Relaxed structures: Li2CrO2F

In Li2CrO2F, one Li atom in 8 was replaced by Co, Zn or Hg. All runs used one cell of 24 atoms, in which the atoms and the lattice relaxed.

Li2CrO2F (P-3m1), spin-polarized, not the ground state, relaxed in r2SCAN:
{"group": "P-3m1", "cell": {"a": 2.904, "c": 7.047}, "sites": [["Cr", "1a", 0, 0, 0], ["F", "1b", 0, 0, 0.5], ["Li", "2d", "1/3", "2/3", 0.3392], ["O", "2d", "1/3", "2/3", 0.8475]]}

Li2CrO2F (P-3m1), spin-polarized, not the ground state, relaxed in PBEsol:
{"group": "P-3m1", "cell": {"a": 2.898, "c": 7.033}, "sites": [["Cr", "1a", 0, 0, 0], ["F", "1b", 0, 0, 0.5], ["Li", "2d", "1/3", "2/3", 0.3378], ["O", "2d", "1/3", "2/3", 0.8486]]}

Li2CrO2F (P-3m1), spin-polarized, not the ground state, relaxed in r2SCAN+rVV10:
{"group": "P-3m1", "cell": {"a": 2.896, "c": 7.011}, "sites": [["Cr", "1a", 0, 0, 0], ["F", "1b", 0, 0, 0.5], ["Li", "2d", "1/3", "2/3", 0.6604], ["O", "2d", "1/3", "2/3", 0.1535]]}

Li2CrO2F (P-3m1), spin-polarized, not the ground state, relaxed in HSE12:
{"group": "P-3m1", "cell": {"a": 2.896, "c": 7.049}, "sites": [["Cr", "1a", 0, 0, 0], ["F", "1b", 0, 0, 0.5], ["Li", "2d", "1/3", "2/3", 0.339], ["O", "2d", "1/3", "2/3", 0.8491]]}

Co substituting for Li in Li2CrO2F (P-3m1), 1 in 8, spin-polarized, not the ground state, relaxed in r2SCAN:
{"group": "P3m1", "cell": {"a": 5.839, "c": 7.077}, "sites": [["Co", "1a", 0, 0, 0.3126], ["Cr", "1b", "1/3", "2/3", 0.9967], ["Cr", "3d", 0.3337, 0.1669, 0.0008], ["F", "1b", "1/3", "2/3", 0.5006], ["F", "3d", 0.3393, 0.1697, 0.5035], ["Li", "1c", "2/3", "1/3", 0.6676], ["Li", "3d", 0.001, 0.5005, 0.3392], ["Li", "3d", 0.1671, 0.3341, 0.6646], ["O", "1a", 0, 0, 0.8494], ["O", "1c", "2/3", "1/3", 0.153], ["O", "3d", 0.1709, 0.3418, 0.1515], ["O", "3d", 0.5011, 0.0022, 0.8472]]}

Co substituting for Li in Li2CrO2F (P-3m1), 1 in 8, spin-polarized, not the ground state, relaxed in PBEsol:
{"group": "P3m1", "cell": {"a": 5.824, "c": 7.034}, "sites": [["Co", "1a", 0, 0, 0.3044], ["Cr", "1b", "1/3", "2/3", 0.9971], ["Cr", "3d", 0.3334, 0.1667, 0.0017], ["F", "1b", "1/3", "2/3", 0.5017], ["F", "3d", 0.3351, 0.1676, 0.5005], ["Li", "1c", "2/3", "1/3", 0.6704], ["Li", "3d", 0.0014, 0.5007, 0.338], ["Li", "3d", 0.1671, 0.3341, 0.6663], ["O", "1a", 0, 0, 0.8499], ["O", "1c", "2/3", "1/3", 0.1532], ["O", "3d", 0.171, 0.3421, 0.1535], ["O", "3d", 0.5012, 0.0023, 0.8479]]}

Co substituting for Li in Li2CrO2F (P-3m1), 1 in 8, spin-polarized, not the ground state, relaxed in r2SCAN+rVV10:
{"group": "P3m1", "cell": {"a": 5.823, "c": 7.04}, "sites": [["Co", "1a", 0, 0, 0.3133], ["Cr", "1b", "1/3", "2/3", 0.9964], ["Cr", "3d", 0.3337, 0.1668, 0.0008], ["F", "1b", "1/3", "2/3", 0.5006], ["F", "3d", 0.3395, 0.1697, 0.5036], ["Li", "1c", "2/3", "1/3", 0.6672], ["Li", "3d", 0.0012, 0.5006, 0.3396], ["Li", "3d", 0.1671, 0.3342, 0.6642], ["O", "1a", 0, 0, 0.8482], ["O", "1c", "2/3", "1/3", 0.1541], ["O", "3d", 0.1711, 0.3422, 0.1524], ["O", "3d", 0.5011, 0.0022, 0.8461]]}

Co substituting for Li in Li2CrO2F (P-3m1), 1 in 8, spin-polarized, not the ground state, relaxed in HSE06:
{"group": "P3m1", "cell": {"a": 5.839, "c": 7.131}, "sites": [["Co", "1a", 0, 0, 0.3171], ["Cr", "1b", "1/3", "2/3", 0.996], ["Cr", "3d", 0.3338, 0.1669, 0], ["F", "1b", "1/3", "2/3", 0.4997], ["F", "3d", 0.343, 0.1715, 0.5067], ["Li", "1c", "2/3", "1/3", 0.6671], ["Li", "3d", 0.1668, 0.3336, 0.6637], ["Li", "3d", 0.5001, 0.0001, 0.3394], ["O", "1a", 0, 0, 0.8514], ["O", "1c", "2/3", "1/3", 0.1499], ["O", "3d", 0.1706, 0.3412, 0.1468], ["O", "3d", 0.5009, 0.0018, 0.8496]]}

Co substituting for Li in Li2CrO2F (P-3m1), 1 in 8, spin-polarized, not the ground state, relaxed in HSE12:
{"group": "P3m1", "cell": {"a": 5.827, "c": 7.122}, "sites": [["Co", "1a", 0, 0, 0.3205], ["Cr", "1b", "1/3", "2/3", 0.996], ["Cr", "3d", 0.3338, 0.1669, 0.9996], ["F", "1b", "1/3", "2/3", 0.4992], ["F", "3d", 0.3442, 0.1721, 0.5078], ["Li", "1c", "2/3", "1/3", 0.6664], ["Li", "3d", 0.1668, 0.3335, 0.6631], ["Li", "3d", 0.5002, 0.0004, 0.3396], ["O", "1a", 0, 0, 0.8513], ["O", "1c", "2/3", "1/3", 0.1494], ["O", "3d", 0.1703, 0.3407, 0.146], ["O", "3d", 0.5008, 0.0016, 0.8497]]}

Zn substituting for Li in Li2CrO2F (P-3m1), 1 in 8, spin-polarized, not the ground state, relaxed in r2SCAN:
{"group": "P3m1", "cell": {"a": 5.806, "c": 7.136}, "sites": [["Cr", "1b", "1/3", "2/3", 0.9986], ["Cr", "3d", 0.3355, 0.1678, 0.9959], ["F", "1b", "1/3", "2/3", 0.4987], ["F", "3d", 0.3326, 0.1663, 0.5001], ["Li", "1c", "2/3", "1/3", 0.6714], ["Li", "3d", 0.0022, 0.5011, 0.3315], ["Li", "3d", 0.1706, 0.3411, 0.6729], ["O", "1a", 0, 0, 0.8447], ["O", "1c", "2/3", "1/3", 0.1525], ["O", "3d", 0.0002, 0.5001, 0.8431], ["O", "3d", 0.1649, 0.3299, 0.1589], ["Zn", "1a", 0, 0, 0.3265]]}

Zn substituting for Li in Li2CrO2F (P-3m1), 1 in 8, spin-polarized, not the ground state, relaxed in PBEsol:
{"group": "P3m1", "cell": {"a": 5.788, "c": 7.132}, "sites": [["Cr", "1b", "1/3", "2/3", 0.9977], ["Cr", "3d", 0.3355, 0.1678, 0.9956], ["F", "1b", "1/3", "2/3", 0.499], ["F", "3d", 0.3334, 0.1667, 0.5011], ["Li", "1c", "2/3", "1/3", 0.6727], ["Li", "3d", 0.0021, 0.501, 0.33], ["Li", "3d", 0.1701, 0.3403, 0.6733], ["O", "1a", 0, 0, 0.8446], ["O", "1c", "2/3", "1/3", 0.1526], ["O", "3d", 0.0014, 0.5007, 0.8449], ["O", "3d", 0.165, 0.3301, 0.1578], ["Zn", "1a", 0, 0, 0.3255]]}

Zn substituting for Li in Li2CrO2F (P-3m1), 1 in 8, spin-polarized, not the ground state, relaxed in r2SCAN+rVV10:
{"group": "P3m1", "cell": {"a": 5.789, "c": 7.103}, "sites": [["Cr", "1b", "1/3", "2/3", 0.9986], ["Cr", "3d", 0.3355, 0.1677, 0.9958], ["F", "1b", "1/3", "2/3", 0.4987], ["F", "3d", 0.3334, 0.1667, 0.5004], ["Li", "1c", "2/3", "1/3", 0.6707], ["Li", "3d", 0.0019, 0.501, 0.3322], ["Li", "3d", 0.1706, 0.3412, 0.6723], ["O", "1a", 0, 0, 0.8436], ["O", "1c", "2/3", "1/3", 0.1535], ["O", "3d", 0.0004, 0.5002, 0.8421], ["O", "3d", 0.1652, 0.3303, 0.1596], ["Zn", "1a", 0, 0, 0.3274]]}

Hg substituting for Li in Li2CrO2F (P-3m1), 1 in 8, spin-polarized, not the ground state, relaxed in r2SCAN:
{"group": "P3m1", "cell": {"a": 5.937, "c": 7.53}, "sites": [["Cr", "1b", "1/3", "2/3", 0.9838], ["Cr", "3d", 0.3357, 0.1678, 0.9894], ["F", "1b", "1/3", "2/3", 0.486], ["F", "3d", 0.3729, 0.1865, 0.532], ["Hg", "1a", 0, 0, 0.3393], ["Li", "1c", "2/3", "1/3", 0.6805], ["Li", "3d", 0.1662, 0.3323, 0.672], ["Li", "3d", 0.502, 0.0039, 0.3446], ["O", "1a", 0, 0, 0.8486], ["O", "1c", "2/3", "1/3", 0.1367], ["O", "3d", 0.1727, 0.3454, 0.1225], ["O", "3d", 0.5018, 0.0035, 0.8478]]}

Hg substituting for Li in Li2CrO2F (P-3m1), 1 in 8, spin-polarized, not the ground state, relaxed in PBEsol:
{"group": "P3m1", "cell": {"a": 5.926, "c": 7.496}, "sites": [["Cr", "1b", "1/3", "2/3", 0.9833], ["Cr", "3d", 0.3356, 0.1678, 0.9902], ["F", "1b", "1/3", "2/3", 0.486], ["F", "3d", 0.3707, 0.1853, 0.5326], ["Hg", "1a", 0, 0, 0.3373], ["Li", "1c", "2/3", "1/3", 0.6822], ["Li", "3d", 0.166, 0.332, 0.6721], ["Li", "3d", 0.5012, 0.0023, 0.341], ["O", "1a", 0, 0, 0.851], ["O", "1c", "2/3", "1/3", 0.1367], ["O", "3d", 0.1735, 0.347, 0.1224], ["O", "3d", 0.5022, 0.0043, 0.8495]]}

Hg substituting for Li in Li2CrO2F (P-3m1), 1 in 8, spin-polarized, not the ground state, relaxed in r2SCAN+rVV10:
{"group": "P3m1", "cell": {"a": 5.921, "c": 7.48}, "sites": [["Cr", "1b", "1/3", "2/3", 0.9837], ["Cr", "3d", 0.3356, 0.1678, 0.9897], ["F", "1b", "1/3", "2/3", 0.4879], ["F", "3d", 0.3739, 0.1869, 0.5318], ["Hg", "1a", 0, 0, 0.3409], ["Li", "1c", "2/3", "1/3", 0.6808], ["Li", "3d", 0.1669, 0.3339, 0.6707], ["Li", "3d", 0.5023, 0.0046, 0.3435], ["O", "1a", 0, 0, 0.8482], ["O", "1c", "2/3", "1/3", 0.1385], ["O", "3d", 0.173, 0.3459, 0.1239], ["O", "3d", 0.5019, 0.0038, 0.8472]]}

Hg substituting for Li in Li2CrO2F (P-3m1), 1 in 8, spin-polarized, not the ground state, relaxed in HSE06:
{"group": "P3m1", "cell": {"a": 5.929, "c": 7.579}, "sites": [["Cr", "1b", "1/3", "2/3", 0.9839], ["Cr", "3d", 0.3359, 0.168, 0.9887], ["F", "1b", "1/3", "2/3", 0.4807], ["F", "3d", 0.3706, 0.1853, 0.5326], ["Hg", "1a", 0, 0, 0.3354], ["Li", "1c", "2/3", "1/3", 0.6796], ["Li", "3d", 0.1642, 0.3285, 0.6749], ["Li", "3d", 0.5011, 0.0023, 0.3476], ["O", "1a", 0, 0, 0.8493], ["O", "1c", "2/3", "1/3", 0.1332], ["O", "3d", 0.1719, 0.3438, 0.1199], ["O", "3d", 0.5014, 0.0028, 0.849]]}

Hg substituting for Li in Li2CrO2F (P-3m1), 1 in 8, spin-polarized, not the ground state, relaxed in HSE12:
{"group": "P3m1", "cell": {"a": 5.917, "c": 7.562}, "sites": [["Cr", "1b", "1/3", "2/3", 0.984], ["Cr", "3d", 0.3359, 0.168, 0.9885], ["F", "1b", "1/3", "2/3", 0.4813], ["F", "3d", 0.3715, 0.1858, 0.5322], ["Hg", "1a", 0, 0, 0.336], ["Li", "1c", "2/3", "1/3", 0.6793], ["Li", "3d", 0.1645, 0.329, 0.6746], ["Li", "3d", 0.5016, 0.0032, 0.3486], ["O", "1a", 0, 0, 0.849], ["O", "1c", "2/3", "1/3", 0.1329], ["O", "3d", 0.1717, 0.3433, 0.1198], ["O", "3d", 0.5012, 0.0025, 0.8488]]}
